Relaxed structures from a DFT study of these cases, among others:
- the reaction AlCl3* → Al vacancy + AlCl3(g) at a top Al atom (originally bonded to 2 O and 2 F) on amorphous Al2O3 with 7.2 F per nm²
- the reaction AlCl2* + F* + HCl(g) → AlCl3* + HF(g) at a top Al atom (originally bonded to 2 O and 2 F) on amorphous Al2O3 with 7.2 F per nm²
- a top Al atom (originally bonded to 2 O and 2 F) carrying 3 Cl (the surface has 3 F fewer) on amorphous Al2O3 with 7.2 F per nm²
- a top Al atom (originally bonded to 2 O and 2 F) carrying 2 Cl (the surface has 2 F fewer) on amorphous Al2O3 with 7.2 F per nm²
- the reaction Al* + 3 F* + 3 SiCl4(g) → Al vacancy + AlCl3(g) + 3 SiFCl3(g) at a top Al atom (originally bonded to 2 O and 2 F) on amorphous Al2O3 with 7.2 F per nm²
- the reaction AlCl2* + F* + SiCl4(g) → AlCl3* + SiFCl3(g) at a top Al atom (originally bonded to 2 O and 2 F) on amorphous Al2O3 with 7.2 F per nm²
- gaseous AlCl3
- the reaction Al* + 3 F* + 3 HCl(g) → Al vacancy + AlCl3(g) + 3 HF(g) at a top Al atom (originally bonded to 2 O and 2 F) on amorphous Al2O3 with 7.2 F per nm²

They can include metastable forms and reference structures, such as a clean host or a free molecule. Learned potentials proposed many of the starting structures, and made any amorphous part.

A slab (Al36Cl3F5H6O53), relaxed in r2SCAN+rVV10 with the first 52 atoms held:
103
Lattice="10.3634 0 0 -0.0736 10.699 0 0 0 30" pbc="T T F"
H 0.559 4.656 6
H 9.607 0.713 6.199
H 5.632 10.403 6.731
O 0.467 5.129 6.829
O 9.748 10.666 6.761
H 9.216 6.821 7.071
O 5.081 10.394 7.52
H 5.85 3.325 7.611
H 1.074 0.032 7.696
O 8.667 6.339 7.703
O 9.895 2.857 7.856
O 7.309 9.059 7.923
O 7.394 1.112 8.008
O 5.21 2.731 8.013
O 2.407 3.369 8.13
Al 9.449 4.684 8.081
Al 1.776 5.05 8.104
O 2.843 6.349 8.106
Al 8.641 10.293 8.097
O 1.708 0.529 8.281
Al 1.059 2.227 8.485
Al 5.694 1.061 8.626
O 7.882 4.029 8.639
O 9.609 8.793 8.656
Al 8.473 2.212 8.85
Al 5.698 9.097 8.78
Al 8.071 7.672 8.858
O 3.776 9.044 9.201
Al 3.864 3.176 9.336
O 0.419 4.942 9.326
O 9.387 0.712 9.424
Al 3.141 7.388 9.432
O 4.031 1.361 9.509
O 6.329 7.542 9.528
Al 2.936 10.63 9.5
O 5.972 10.427 9.972
Al 6.879 4.149 10.114
O 0.801 2.328 10.245
O 5.134 4.168 10.174
Al 10.305 8.272 10.16
O 1.593 7.613 10.329
O 9.011 7.104 10.36
O 7.605 2.534 10.503
O 2.728 4.054 10.619
Al 0.226 0.58 10.739
O 4.096 6.629 10.674
Al 0.954 4.024 10.781
O 1.936 10.629 10.955
O 7.274 5.504 11.122
Al 5.875 6.843 11.183
O 9.971 9.604 11.252
Al 4.009 4.947 11.604
Al 5.874 9.99 11.625
Al 8.88 5.932 11.708
O 10.055 4.541 11.926
Al 1.961 7.326 12.036
Al 8.057 1.769 12.11
O 9.773 1.255 12.224
O 6.396 8.367 12.185
O 2.394 5.736 12.415
O 6.908 0.484 12.49
O 5.283 5.868 12.573
O 4.408 10.544 12.554
O 0.318 7.535 12.685
Al 2.584 10.392 12.686
Al 10.029 9.199 12.914
O 2.813 8.539 12.988
O 3.767 3.984 13.203
O 2.4 1.389 13.463
O 8.758 5.961 13.506
O 0.915 10.217 13.525
O 7.817 2.653 13.613
Al 0.533 1.238 13.686
Al 5.653 0.347 13.848
Al 9.919 4.461 13.815
Al 7.066 8.496 13.993
O 8.838 8.59 13.996
Al 3.502 2.554 14.094
Al 2.5 5.116 14.082
O 0.195 2.864 14.234
Al 5.265 5.966 14.283
Al 10.066 7.039 14.375
O 5.11 1.906 14.485
O 0.813 5.539 14.469
Al 2.851 8.069 14.706
O 6.225 9.78 14.725
Al 6.53 2.962 14.78
O 3.587 6.431 14.801
O 6.598 7.009 14.817
F 9.59 0.823 14.984
O 6.151 4.623 14.994
F 1.15 7.94 15.185
Al 9.068 2.513 15.306
F 2.704 3.617 15.286
O 8.853 4.285 15.283
Al 7.742 5.657 15.31
F 3.436 9.392 15.504
F 9.09 6.791 15.857
O 7.415 2.311 16.159
Cl 9.907 2.564 17.572
Cl 7.345 5.152 17.732
Al 7.735 2.971 17.759
Cl 6.811 2.118 19.413

A slab (Al36Cl3F5H6O53), relaxed in r2SCAN+rVV10 with the first 52 atoms held:
103
Lattice="10.3634 0 0 -0.0736 10.699 0 0 0 30" pbc="T T F"
H 0.559 4.656 6
H 9.607 0.713 6.199
H 5.632 10.403 6.731
O 0.467 5.129 6.829
O 9.748 10.666 6.761
H 9.216 6.821 7.071
O 5.081 10.394 7.52
H 5.85 3.325 7.611
H 1.074 0.032 7.696
O 8.667 6.339 7.703
O 9.895 2.857 7.856
O 7.309 9.059 7.923
O 7.394 1.112 8.008
O 5.21 2.731 8.013
O 2.407 3.369 8.13
Al 9.449 4.684 8.081
Al 1.776 5.05 8.104
O 2.843 6.349 8.106
Al 8.641 10.293 8.097
O 1.708 0.529 8.281
Al 1.059 2.227 8.485
Al 5.694 1.061 8.626
O 7.882 4.029 8.639
O 9.609 8.793 8.656
Al 8.473 2.212 8.85
Al 5.698 9.097 8.78
Al 8.071 7.672 8.858
O 3.776 9.044 9.201
Al 3.864 3.176 9.336
O 0.419 4.942 9.326
O 9.387 0.712 9.424
Al 3.141 7.388 9.432
O 4.031 1.361 9.509
O 6.329 7.542 9.528
Al 2.936 10.63 9.5
O 5.972 10.427 9.972
Al 6.879 4.149 10.114
O 0.801 2.328 10.245
O 5.134 4.168 10.174
Al 10.305 8.272 10.16
O 1.593 7.613 10.329
O 9.011 7.104 10.36
O 7.605 2.534 10.503
O 2.728 4.054 10.619
Al 0.226 0.58 10.739
O 4.096 6.629 10.674
Al 0.954 4.024 10.781
O 1.936 10.629 10.955
O 7.274 5.504 11.122
Al 5.875 6.843 11.183
O 9.971 9.604 11.252
Al 4.009 4.947 11.604
Al 5.936 10.039 11.626
Al 8.885 5.907 11.69
O 10.011 4.5 11.888
Al 1.94 7.303 12.028
Al 8.146 1.854 12.068
O 6.397 8.421 12.232
O 9.827 1.243 12.283
O 2.337 5.711 12.406
O 6.993 0.549 12.491
O 5.276 5.877 12.58
O 4.481 10.54 12.602
O 0.273 7.471 12.669
Al 2.615 10.382 12.701
Al 10.04 9.164 12.918
O 2.818 8.508 12.971
O 7.909 3.131 13.215
O 3.728 3.987 13.194
O 8.653 5.878 13.508
O 0.956 10.168 13.496
O 2.494 1.349 13.574
Al 9.602 4.191 13.74
Al 5.73 0.503 13.785
Al 0.606 1.186 13.814
Al 7.064 8.511 13.997
O 8.821 8.548 13.981
Al 3.626 2.569 14.144
Al 2.367 5.02 14.06
O 0.111 2.786 14.349
Al 5.176 5.898 14.294
Al 10.056 6.886 14.346
O 5.326 2.076 14.378
O 0.632 5.338 14.399
Al 6.959 3.068 14.741
Al 2.828 7.986 14.683
O 3.492 6.335 14.788
O 6.496 7.05 14.791
O 6.426 9.994 14.796
O 6.159 4.636 15.054
Al 7.69 5.67 15.119
F 1.126 7.808 15.144
F 10.126 0.71 15.342
F 2.703 3.582 15.286
O 8.561 4.086 15.382
F 3.577 9.222 15.472
O 7.724 1.701 15.653
Al 9.426 2.414 15.831
F 9.013 6.66 15.828
Al 7.062 0.169 16.328
Cl 5.283 0.712 17.345
Cl 8.32 9.592 17.315
Cl 10.192 2.641 17.767

A slab (Al36Cl3F5H6O53), relaxed in r2SCAN+rVV10 with the first 52 atoms held:
103
Lattice="10.3634 0 0 -0.0736 10.699 0 0 0 30" pbc="T T F"
H 0.559 4.656 6
H 9.607 0.713 6.199
H 5.632 10.403 6.731
O 0.467 5.129 6.829
O 9.748 10.666 6.761
H 9.216 6.821 7.071
O 5.081 10.394 7.52
H 5.85 3.325 7.611
H 1.074 0.032 7.696
O 8.667 6.339 7.703
O 9.895 2.857 7.856
O 7.309 9.059 7.923
O 7.394 1.112 8.008
O 5.21 2.731 8.013
O 2.407 3.369 8.13
Al 9.449 4.684 8.081
Al 1.776 5.05 8.104
O 2.843 6.349 8.106
Al 8.641 10.293 8.097
O 1.708 0.529 8.281
Al 1.059 2.227 8.485
Al 5.694 1.061 8.626
O 7.882 4.029 8.639
O 9.609 8.793 8.656
Al 8.473 2.212 8.85
Al 5.698 9.097 8.78
Al 8.071 7.672 8.858
O 3.776 9.044 9.201
Al 3.864 3.176 9.336
O 0.419 4.942 9.326
O 9.387 0.712 9.424
Al 3.141 7.388 9.432
O 4.031 1.361 9.509
O 6.329 7.542 9.528
Al 2.936 10.63 9.5
O 5.972 10.427 9.972
Al 6.879 4.149 10.114
O 0.801 2.328 10.245
O 5.134 4.168 10.174
Al 10.305 8.272 10.16
O 1.593 7.613 10.329
O 9.011 7.104 10.36
O 7.605 2.534 10.503
O 2.728 4.054 10.619
Al 0.226 0.58 10.739
O 4.096 6.629 10.674
Al 0.954 4.024 10.781
O 1.936 10.629 10.955
O 7.274 5.504 11.122
Al 5.875 6.843 11.183
O 9.971 9.604 11.252
Al 4.009 4.947 11.604
Al 5.872 9.977 11.621
Al 8.879 5.937 11.711
O 10.065 4.56 11.921
Al 1.96 7.322 12.036
Al 8.04 1.753 12.099
O 9.753 1.241 12.231
O 6.405 8.361 12.187
O 2.401 5.733 12.416
O 6.894 0.475 12.488
O 4.401 10.525 12.542
O 5.285 5.872 12.572
O 0.323 7.548 12.688
Al 2.58 10.387 12.685
Al 10.032 9.205 12.912
O 2.809 8.538 12.982
O 3.785 3.986 13.214
O 2.395 1.396 13.451
O 8.783 5.976 13.507
O 0.91 10.227 13.531
O 7.77 2.622 13.627
Al 0.544 1.248 13.683
Al 5.63 0.318 13.844
Al 9.962 4.518 13.815
Al 7.078 8.486 14.001
O 8.848 8.607 14.007
Al 3.484 2.559 14.104
Al 2.523 5.133 14.089
O 0.166 2.883 14.161
Al 5.29 5.966 14.284
Al 10.073 7.066 14.387
O 5.08 1.874 14.463
O 0.845 5.578 14.48
Al 2.865 8.081 14.704
O 6.234 9.772 14.725
Al 6.454 2.936 14.807
O 3.61 6.446 14.799
O 6.623 7 14.825
O 6.173 4.615 14.976
F 9.636 0.893 15.063
Al 8.952 2.542 15.11
F 1.165 7.97 15.191
F 2.653 3.625 15.263
O 8.913 4.296 15.296
Al 7.752 5.645 15.386
F 3.451 9.436 15.449
F 9.11 6.804 15.867
O 7.469 2.345 16.148
Cl 4.874 2.795 17.69
Al 6.993 2.994 17.734
Cl 7.334 5.236 17.688
Cl 8.131 2.208 19.294

A slab (Al36Cl3F5H6O53), relaxed in r2SCAN+rVV10 with the first 52 atoms held:
103
Lattice="10.3634 0 0 -0.0736 10.699 0 0 0 30" pbc="T T F"
H 0.559 4.656 6
H 9.607 0.713 6.199
H 5.632 10.403 6.731
O 0.467 5.129 6.829
O 9.748 10.666 6.761
H 9.216 6.821 7.071
O 5.081 10.394 7.52
H 5.85 3.325 7.611
H 1.074 0.032 7.696
O 8.667 6.339 7.703
O 9.895 2.857 7.856
O 7.309 9.059 7.923
O 7.394 1.112 8.008
O 5.21 2.731 8.013
O 2.407 3.369 8.13
Al 9.449 4.684 8.081
Al 1.776 5.05 8.104
O 2.843 6.349 8.106
Al 8.641 10.293 8.097
O 1.708 0.529 8.281
Al 1.059 2.227 8.485
Al 5.694 1.061 8.626
O 7.882 4.029 8.639
O 9.609 8.793 8.656
Al 8.473 2.212 8.85
Al 5.698 9.097 8.78
Al 8.071 7.672 8.858
O 3.776 9.044 9.201
Al 3.864 3.176 9.336
O 0.419 4.942 9.326
O 9.387 0.712 9.424
Al 3.141 7.388 9.432
O 4.031 1.361 9.509
O 6.329 7.542 9.528
Al 2.936 10.63 9.5
O 5.972 10.427 9.972
Al 6.879 4.149 10.114
O 0.801 2.328 10.245
O 5.134 4.168 10.174
Al 10.305 8.272 10.16
O 1.593 7.613 10.329
O 9.011 7.104 10.36
O 7.605 2.534 10.503
O 2.728 4.054 10.619
Al 0.226 0.58 10.739
O 4.096 6.629 10.674
Al 0.954 4.024 10.781
O 1.936 10.629 10.955
O 7.274 5.504 11.122
Al 5.875 6.843 11.183
O 9.971 9.604 11.252
Al 4.009 4.947 11.604
Al 5.937 10.019 11.626
Al 8.886 5.89 11.692
O 10.015 4.458 11.912
Al 1.94 7.326 12.035
Al 8.132 1.846 12.051
O 9.857 1.331 12.237
O 6.388 8.378 12.168
O 2.33 5.729 12.401
O 7.044 0.513 12.469
O 4.46 10.565 12.537
O 5.273 5.86 12.568
O 0.268 7.475 12.677
Al 2.634 10.416 12.693
Al 10.009 9.165 12.934
O 2.75 8.562 13.018
O 7.979 3.128 13.234
O 3.715 4.014 13.267
O 2.467 1.433 13.489
O 8.64 5.858 13.502
Al 0.654 1.293 13.646
O 0.855 10.252 13.587
Al 5.746 0.459 13.782
Al 9.569 4.126 13.791
O 5.388 2.142 14.007
Al 2.361 5.025 14.049
Al 6.997 8.518 13.977
O 8.774 8.544 13.961
Al 3.647 2.565 14.253
Al 5.136 5.908 14.276
Al 10.03 6.842 14.321
O 0.599 5.243 14.371
O 10.221 2.49 14.616
Al 6.804 3.096 14.565
Al 2.781 8.004 14.726
O 6.202 9.848 14.678
O 3.461 6.362 14.786
O 6.462 7.037 14.772
O 6.14 4.648 15.012
Al 7.65 5.721 15.113
F 1.073 7.736 15.141
F 2.533 3.606 15.252
O 8.605 4.23 15.436
F 3.346 9.246 15.629
O 7.438 1.944 15.795
F 8.99 6.723 15.81
Al 9.1 2.649 16.039
Cl 4.199 1.457 16.456
Al 6.376 1.509 17.196
F 9.789 2.227 17.458
Cl 6.771 10.366 18.047
Cl 6.475 3.255 18.388

A slab (Al36Cl3F5H6O53), relaxed in r2SCAN+rVV10 with the first 52 atoms held:
103
Lattice="10.3634 0 0 -0.0736 10.699 0 0 0 30" pbc="T T F"
H 0.559 4.656 6
H 9.607 0.713 6.199
H 5.632 10.403 6.731
O 0.467 5.129 6.829
O 9.748 10.666 6.761
H 9.216 6.821 7.071
O 5.081 10.394 7.52
H 5.85 3.325 7.611
H 1.074 0.032 7.696
O 8.667 6.339 7.703
O 9.895 2.857 7.856
O 7.309 9.059 7.923
O 7.394 1.112 8.008
O 5.21 2.731 8.013
O 2.407 3.369 8.13
Al 9.449 4.684 8.081
Al 1.776 5.05 8.104
O 2.843 6.349 8.106
Al 8.641 10.293 8.097
O 1.708 0.529 8.281
Al 1.059 2.227 8.485
Al 5.694 1.061 8.626
O 7.882 4.029 8.639
O 9.609 8.793 8.656
Al 8.473 2.212 8.85
Al 5.698 9.097 8.78
Al 8.071 7.672 8.858
O 3.776 9.044 9.201
Al 3.864 3.176 9.336
O 0.419 4.942 9.326
O 9.387 0.712 9.424
Al 3.141 7.388 9.432
O 4.031 1.361 9.509
O 6.329 7.542 9.528
Al 2.936 10.63 9.5
O 5.972 10.427 9.972
Al 6.879 4.149 10.114
O 0.801 2.328 10.245
O 5.134 4.168 10.174
Al 10.305 8.272 10.16
O 1.593 7.613 10.329
O 9.011 7.104 10.36
O 7.605 2.534 10.503
O 2.728 4.054 10.619
Al 0.226 0.58 10.739
O 4.096 6.629 10.674
Al 0.954 4.024 10.781
O 1.936 10.629 10.955
O 7.274 5.504 11.122
Al 5.875 6.843 11.183
O 9.971 9.604 11.252
Al 4.009 4.947 11.604
Al 5.909 10.084 11.642
Al 8.883 5.909 11.701
O 10.054 4.521 11.968
Al 8.063 1.881 12.09
Al 1.977 7.251 12.059
O 9.767 1.354 12.188
O 6.406 8.447 12.204
O 2.44 5.635 12.547
O 7.013 0.508 12.594
O 5.223 5.999 12.632
O 4.491 10.6 12.593
O 4.561 3.577 12.683
O 0.288 7.489 12.704
Al 2.635 10.427 12.772
Al 10.066 9.203 12.922
O 2.733 8.554 12.96
O 7.647 3.224 13.115
O 2.368 1.549 13.18
Al 0.616 1.399 13.518
O 8.602 5.937 13.5
O 0.808 10.355 13.582
Al 6.03 3.459 13.729
Al 3.556 2.662 13.828
Al 5.731 0.499 13.896
Al 9.618 4.297 13.863
Al 7.047 8.536 13.938
O 8.808 8.618 13.978
Al 2.234 5.306 14.307
Al 5.078 6.168 14.342
O 5.155 2.015 14.424
O 10.235 2.66 14.444
Al 9.943 7.025 14.385
O 0.512 5.486 14.524
F 3.097 10.107 14.736
O 2.834 3.823 14.817
O 3.414 6.635 14.792
O 6.486 7.143 14.825
Al 2.805 8.357 14.79
O 6.116 9.794 14.849
O 6.018 4.764 14.907
Al 7.595 5.68 15.094
F 7.883 1.406 15.239
F 1.076 8.008 15.169
O 8.569 4.235 15.417
Al 8.994 2.574 15.785
F 8.896 6.757 15.825
Al 5.799 9.731 16.637
Cl 3.91 8.5 16.884
F 9.61 2.19 17.254
Cl 5.346 0.926 17.354
Cl 7.331 8.72 17.636

A slab (Al36Cl3F5H6O53), relaxed in r2SCAN+rVV10 with the first 52 atoms held:
103
Lattice="10.3634 0 0 -0.0736 10.699 0 0 0 30" pbc="T T F"
H 0.559 4.656 6
H 9.607 0.713 6.199
H 5.632 10.403 6.731
O 0.467 5.129 6.829
O 9.748 10.666 6.761
H 9.216 6.821 7.071
O 5.081 10.394 7.52
H 5.85 3.325 7.611
H 1.074 0.032 7.696
O 8.667 6.339 7.703
O 9.895 2.857 7.856
O 7.309 9.059 7.923
O 7.394 1.112 8.008
O 5.21 2.731 8.013
O 2.407 3.369 8.13
Al 9.449 4.684 8.081
Al 1.776 5.05 8.104
O 2.843 6.349 8.106
Al 8.641 10.293 8.097
O 1.708 0.529 8.281
Al 1.059 2.227 8.485
Al 5.694 1.061 8.626
O 7.882 4.029 8.639
O 9.609 8.793 8.656
Al 8.473 2.212 8.85
Al 5.698 9.097 8.78
Al 8.071 7.672 8.858
O 3.776 9.044 9.201
Al 3.864 3.176 9.336
O 0.419 4.942 9.326
O 9.387 0.712 9.424
Al 3.141 7.388 9.432
O 4.031 1.361 9.509
O 6.329 7.542 9.528
Al 2.936 10.63 9.5
O 5.972 10.427 9.972
Al 6.879 4.149 10.114
O 0.801 2.328 10.245
O 5.134 4.168 10.174
Al 10.305 8.272 10.16
O 1.593 7.613 10.329
O 9.011 7.104 10.36
O 7.605 2.534 10.503
O 2.728 4.054 10.619
Al 0.226 0.58 10.739
O 4.096 6.629 10.674
Al 0.954 4.024 10.781
O 1.936 10.629 10.955
O 7.274 5.504 11.122
Al 5.875 6.843 11.183
O 9.971 9.604 11.252
Al 4.009 4.947 11.604
Al 8.889 5.893 11.689
Al 5.836 10.151 11.696
O 10.008 4.461 11.91
Al 8.124 1.866 12.049
Al 1.92 7.266 12.025
O 9.826 1.341 12.211
O 6.34 8.443 12.184
O 2.259 5.65 12.378
O 4.387 10.599 12.48
O 7.093 0.502 12.633
O 5.29 5.876 12.568
O 0.238 7.437 12.7
Al 2.673 10.342 12.761
Al 10.001 9.147 12.926
O 2.742 8.461 12.97
O 7.916 3.225 13.14
O 3.784 4.016 13.18
O 2.412 1.452 13.368
O 8.661 5.841 13.534
Al 0.652 1.274 13.564
O 0.811 10.24 13.594
Al 9.56 4.099 13.741
Al 6.998 8.457 13.87
Al 3.666 2.502 13.976
Al 2.383 4.988 14.029
O 8.729 8.6 13.951
Al 6.393 0.664 14.298
O 5.348 2.092 14.267
Al 5.118 5.911 14.267
Al 10.112 6.774 14.347
O 0.615 5.171 14.41
O 10.254 2.506 14.525
Al 6.836 3.166 14.576
O 3.436 6.353 14.697
Al 2.853 8.11 14.748
O 6.467 7.043 14.759
O 6.168 9.717 14.869
F 3.104 9.83 14.886
O 6.109 4.68 15.058
Al 7.655 5.708 15.111
O 7.586 1.626 15.25
F 2.688 3.479 15.175
F 1.129 7.734 15.162
O 8.469 4.078 15.431
F 9.036 6.638 15.818
Al 9.061 2.424 15.85
Al 5.696 9.51 16.598
Cl 4.019 8.083 16.875
Cl 5.045 0.722 17.166
F 9.621 1.987 17.322
Cl 7.33 8.754 17.674
